Relaxed point defects in Nb12Te21Sb7 (R3m)

Each is one defect in a periodic cell, named by the atoms that it adds and removes. Nearby atoms may have rearranged, and its site needn't be the most stable one. Unless it was free, the lattice is the bulk crystal's, which may come from another functional.

One interstitial H atom (HNb12Sb7Te21), relaxed in r2SCAN+rVV10 with the lattice free:
41
Lattice="-6.9898 4.0222 5.6977 -6.9898 -4.0222 -5.6977 0 -8.0667 5.7135" pbc="T T T"
Nb -6.99 -6.774 -3.747
Nb -9.364 -2.666 -3.749
Nb -4.615 -2.666 -3.749
Te -6.99 -4.033 -2.843
Te -5.247 -7.051 -1.424
Te -6.99 -4.041 0.216
Te -6.99 -9.443 0.922
Nb -9.398 -5.429 0.908
Nb -4.581 -5.429 0.908
Te -11.674 -1.346 0.912
Nb -6.99 -1.327 0.929
Te -2.305 -1.346 0.912
Sb -6.99 -6.722 1.862
Sb -9.31 -2.709 1.915
Sb -4.669 -2.709 1.915
H -6.99 -5.185 3.683
Nb -9.391 2.625 3.726
Nb -4.588 2.625 3.726
Te -9.393 -5.361 3.79
Te -4.586 -5.361 3.79
Te -6.99 -1.418 3.791
Te -8.729 -9.064 4.278
Te -5.25 -9.064 4.278
Te -1.742 -3.028 4.274
Te -10.486 -0.014 4.268
Te -3.493 -0.014 4.268
Nb -6.99 -6.642 4.699
Sb -6.99 1.348 4.742
Sb -11.692 -6.753 4.763
Sb -2.287 -6.753 4.763
Nb -9.395 -2.664 4.811
Nb -4.584 -2.664 4.811
Sb -6.99 -3.988 5.702
Te -8.741 -7.064 7.116
Te -5.238 -7.064 7.116
Te -10.485 -4.056 7.128
Te -3.494 -4.056 7.128
Te -8.728 -1.017 7.121
Te -5.252 -1.017 7.121
Te -6.99 -4.055 8.605
Nb -6.99 -1.275 9.433
